Relaxed structures: Cu11Sb3 with Au on 11 of 22 Cu sites and Al on 3 of 6 Sb sites

The cell and atoms relaxed within their starting symmetry. The learned potential PET-MAD chose the sites of any additives.

The crystal (Al3Au11Cu11Sb3), relaxed in r2SCAN:
28
Lattice="6.6459 -0.1423 0.0223 0.5823 6.6821 -0.0059 1.8412 1.6216 9.873" pbc="T T T"
Al 4.398 0.811 0.027
Au 4.391 3.31 0.12
Cu 2.33 2.065 1.26
Au 5.997 5.356 1.29
Au 3.327 6.088 1.527
Cu 6.438 2.692 1.681
Sb 0.617 0.665 2.926
Au 4.362 1.373 2.945
Al 4.328 3.916 2.886
Au 1.755 4.118 3.026
Au 5.998 5.412 4.208
Cu 3.329 6.077 4.231
Cu 6.333 2.695 4.326
Cu 2.297 2.012 4.537
Cu 4.543 1.05 5.603
Au 4.069 3.696 5.624
Cu 1.515 4.398 5.626
Cu 7.752 7.063 5.606
Au 3.171 6.278 6.835
Au 6.582 2.547 6.992
Al 2.471 2.221 7.06
Sb 6.088 5.453 7.052
Cu 8.31 4.396 8.217
Cu 4.218 3.781 8.428
Au 5.132 7.854 8.419
Cu 7.811 7.042 8.471
Au 2.158 2.449 9.673
Sb 3.349 5.909 9.844
